Relaxed structures: Pnnm FeP2(010) on F-43m BeTe(110)

5 cells of FeP2(010) on 3 of BeTe(110), with [101] along [001]; the film is strained by +4.7% and −3.1% in the plane and −0.1% along its normal. The learned potential PET-MAD placed the film on the substrate, for up to three pairs of terminations. DFT then relaxed up to 6 Å on each side of the interface, with the rest of the substrate held and the rest of the film rigid, and the same atoms of each slab alone.

The interface (30 Be, 40 Fe, 80 P and 30 Te atoms), relaxed in r2SCAN+rVV10:
180
Lattice="0 5.6448 0 -11.9745 0 0 0 0 56" pbc="T T F"
Te -11.969 1.301 7.601
Te -7.978 1.301 7.601
Te -3.986 1.301 7.601
Be -9.974 2.413 8.242
Be -5.982 2.413 8.242
Be -1.991 2.413 8.242
Be -11.972 0.013 9.682
Be -7.981 0.013 9.682
Be -3.989 0.013 9.682
Te -9.976 4.237 9.765
Te -5.985 4.237 9.765
Te -1.993 4.237 9.765
Te -11.973 1.399 11.729
Te -7.981 1.399 11.729
Te -3.99 1.399 11.729
Be -9.977 2.812 11.756
Be -5.985 2.812 11.756
Be -1.994 2.812 11.756
Be -7.983 0 13.726
Be -3.992 0 13.726
Be 0 0 13.726
Te -9.979 4.234 13.726
Te -5.987 4.234 13.726
Te -1.996 4.234 13.726
Te -7.983 1.411 15.722
Te -3.992 1.411 15.722
Te 0 1.411 15.722
Be -9.979 2.822 15.722
Be -5.987 2.822 15.722
Be -1.996 2.822 15.722
Be -7.983 0 17.718
Be -3.992 0 17.718
Be 0 0 17.718
Te -9.979 4.234 17.718
Te -5.987 4.234 17.718
Te -1.996 4.234 17.718
Te -7.983 1.411 19.713
Te -3.992 1.411 19.713
Te 0 1.411 19.713
Be -9.979 2.822 19.713
Be -5.987 2.822 19.713
Be -1.996 2.822 19.713
Be -7.985 0.015 21.698
Be -4.025 0.002 21.745
Te -9.977 4.235 21.678
Te -2.002 4.21 21.699
Te -6.005 4.271 21.689
Be -11.967 5.609 21.678
Te -7.963 1.486 23.638
Be -1.962 2.576 23.576
Be -9.977 2.744 23.59
Te -11.904 1.277 23.701
Be -6.004 3.007 23.735
Te -4.084 1.5 23.751
Te -2.092 4.291 25.181
Be -11.87 5.175 25.472
Te -9.806 3.963 25.614
Be -8.312 0.454 25.812
Te -6.127 4.815 25.766
Be -4.661 1.143 26.131
P -7.419 1.949 27.433
P -9.657 0.991 27.478
P -4.969 2.835 27.513
P -0.17 5.508 27.523
P -2.572 4.257 27.61
Fe -4.505 5.037 28.137
Fe -9.357 3.001 28.24
Fe -6.802 3.947 28.204
Fe -2.107 0.629 28.307
Fe -11.678 1.8 28.305
P -6.603 0.416 28.884
P -1.671 2.679 28.927
P -11.28 3.907 28.894
P -8.859 5.045 28.871
P -4.122 1.45 28.972
P -6.509 3.265 30.243
P -4.133 4.363 30.245
P -11.28 1.053 30.282
P -8.917 2.206 30.259
P -1.712 5.553 30.3
Fe -9.314 0.135 30.971
Fe -6.932 1.235 30.974
Fe -4.523 2.321 30.996
Fe -2.149 3.5 30.966
Fe -11.723 4.647 30.977
P -4.972 0.29 31.7
P -2.557 1.451 31.729
P -0.157 2.594 31.714
P -9.738 3.728 31.713
P -7.342 4.83 31.7
P -9.736 0.875 33.05
P -7.341 2.004 33.05
P -4.946 3.133 33.05
P -2.551 4.262 33.05
P -0.156 5.391 33.05
Fe -2.139 0.671 33.776
Fe -11.719 1.8 33.776
Fe -9.324 2.929 33.776
Fe -6.929 4.058 33.776
Fe -4.534 5.187 33.776
P -6.516 0.466 34.504
P -4.121 1.595 34.504
P -1.726 2.724 34.504
P -11.306 3.853 34.504
P -8.911 4.982 34.504
P -11.307 1.03 35.857
P -8.912 2.159 35.857
P -6.517 3.288 35.857
P -4.122 4.417 35.857
P -1.727 5.546 35.857
Fe -9.322 0.107 36.586
Fe -6.927 1.236 36.586
Fe -4.532 2.365 36.586
Fe -2.137 3.494 36.586
Fe -11.717 4.622 36.586
P -4.945 0.311 37.311
P -2.55 1.44 37.311
P -0.155 2.569 37.311
P -9.735 3.698 37.311
P -7.34 4.827 37.311
P -9.736 0.875 38.666
P -7.341 2.004 38.666
P -4.946 3.133 38.666
P -2.551 4.262 38.666
P -0.156 5.391 38.666
Fe -2.139 0.671 39.392
Fe -11.719 1.8 39.392
Fe -9.324 2.929 39.392
Fe -6.929 4.058 39.392
Fe -4.534 5.187 39.392
P -6.516 0.466 40.12
P -4.121 1.595 40.12
P -1.726 2.724 40.12
P -11.306 3.853 40.12
P -8.911 4.982 40.12
P -11.307 1.03 41.473
P -8.912 2.159 41.473
P -6.517 3.288 41.473
P -4.122 4.417 41.473
P -1.727 5.546 41.473
Fe -9.322 0.107 42.202
Fe -6.927 1.236 42.202
Fe -4.532 2.365 42.202
Fe -2.137 3.494 42.202
Fe -11.717 4.622 42.202
P -4.945 0.311 42.927
P -2.55 1.44 42.927
P -0.155 2.569 42.927
P -9.735 3.698 42.927
P -7.34 4.827 42.927
P -9.75 0.886 44.262
P -7.355 2.015 44.262
P -4.96 3.144 44.262
P -2.565 4.273 44.262
P -0.17 5.402 44.262
Fe -2.141 0.665 44.989
Fe -11.721 1.794 44.989
Fe -9.326 2.923 44.989
Fe -6.931 4.052 44.989
Fe -4.536 5.181 44.989
P -6.507 0.459 45.676
P -4.112 1.588 45.676
P -1.717 2.717 45.676
P -11.297 3.846 45.676
P -8.902 4.975 45.676
P -11.289 0.968 47.077
P -8.894 2.096 47.077
P -6.499 3.225 47.077
P -4.104 4.354 47.077
P -1.709 5.483 47.077
Fe -9.302 0.019 47.659
Fe -6.907 1.148 47.659
Fe -4.513 2.276 47.659
Fe -2.118 3.405 47.659
Fe -11.697 4.535 47.659
P -5.006 0.281 48.45
P -2.611 1.41 48.45
P -0.216 2.539 48.45
P -9.796 3.668 48.45
P -7.401 4.797 48.45

The strained slab of Pnnm FeP2(010) alone (40 Fe and 80 P atoms), relaxed in r2SCAN+rVV10:
120
Lattice="0 5.6448 0 -11.9745 0 0 0 0 34.56" pbc="T T F"
P -9.83 0.876 6.699
P -7.436 2.005 6.698
P -5.039 3.134 6.699
P -2.646 4.263 6.698
P -0.25 5.392 6.698
Fe -2.138 0.61 7.595
Fe -11.718 1.739 7.595
Fe -9.323 2.868 7.595
Fe -6.928 3.997 7.595
Fe -4.533 5.127 7.595
P -6.557 0.468 8.154
P -4.161 1.597 8.154
P -1.767 2.726 8.154
P -11.346 3.855 8.154
P -8.951 4.984 8.154
P -11.317 1.014 9.553
P -8.922 2.143 9.554
P -6.527 3.271 9.554
P -4.132 4.401 9.553
P -1.738 5.529 9.554
Fe -9.346 0.098 10.27
Fe -6.951 1.226 10.27
Fe -4.556 2.356 10.269
Fe -2.161 3.484 10.27
Fe -11.741 4.614 10.269
P -4.975 0.308 10.994
P -2.58 1.437 10.994
P -0.185 2.566 10.994
P -9.765 3.695 10.994
P -7.37 4.824 10.994
P -9.752 0.859 12.34
P -7.358 1.988 12.34
P -4.963 3.117 12.34
P -2.568 4.246 12.34
P -0.173 5.375 12.34
Fe -2.156 0.654 13.066
Fe -11.736 1.783 13.066
Fe -9.341 2.912 13.066
Fe -6.946 4.041 13.066
Fe -4.551 5.17 13.066
P -6.532 0.45 13.794
P -4.138 1.579 13.794
P -1.743 2.708 13.794
P -11.322 3.837 13.794
P -8.927 4.966 13.794
P -11.324 1.014 15.147
P -8.929 2.143 15.147
P -6.534 3.272 15.147
P -4.139 4.401 15.147
P -1.744 5.53 15.147
Fe -9.339 0.09 15.876
Fe -6.944 1.219 15.876
Fe -4.549 2.348 15.876
Fe -2.154 3.477 15.876
Fe -11.734 4.606 15.876
P -4.962 0.295 16.601
P -2.567 1.424 16.601
P -0.172 2.553 16.601
P -9.752 3.682 16.601
P -7.357 4.811 16.601
P -9.752 0.859 17.956
P -7.358 1.988 17.956
P -4.963 3.117 17.956
P -2.568 4.246 17.956
P -0.173 5.375 17.956
Fe -2.156 0.654 18.682
Fe -11.736 1.783 18.682
Fe -9.341 2.912 18.682
Fe -6.946 4.041 18.682
Fe -4.551 5.17 18.682
P -6.532 0.45 19.41
P -4.138 1.579 19.41
P -1.743 2.708 19.41
P -11.322 3.837 19.41
P -8.927 4.966 19.41
P -11.324 1.014 20.763
P -8.929 2.143 20.763
P -6.534 3.272 20.763
P -4.139 4.401 20.763
P -1.744 5.53 20.763
Fe -9.339 0.09 21.492
Fe -6.944 1.219 21.492
Fe -4.549 2.348 21.492
Fe -2.154 3.477 21.492
Fe -11.734 4.606 21.492
P -4.962 0.295 22.217
P -2.567 1.424 22.217
P -0.172 2.553 22.217
P -9.752 3.682 22.217
P -7.357 4.811 22.217
P -9.766 0.87 23.552
P -7.372 1.999 23.552
P -4.977 3.128 23.552
P -2.582 4.257 23.552
P -0.187 5.386 23.552
Fe -2.158 0.649 24.279
Fe -11.737 1.778 24.279
Fe -9.342 2.907 24.279
Fe -6.947 4.036 24.279
Fe -4.553 5.165 24.279
P -6.524 0.443 24.966
P -4.129 1.572 24.966
P -1.734 2.701 24.966
P -11.314 3.83 24.966
P -8.919 4.959 24.966
P -11.305 0.951 26.367
P -8.91 2.08 26.367
P -6.515 3.209 26.367
P -4.12 4.338 26.367
P -1.726 5.467 26.367
Fe -9.319 0.002 26.949
Fe -6.924 1.131 26.949
Fe -4.529 2.26 26.949
Fe -2.134 3.389 26.949
Fe -11.714 4.518 26.949
P -5.022 0.265 27.74
P -2.627 1.393 27.74
P -0.233 2.522 27.74
P -9.812 3.651 27.74
P -7.417 4.78 27.74
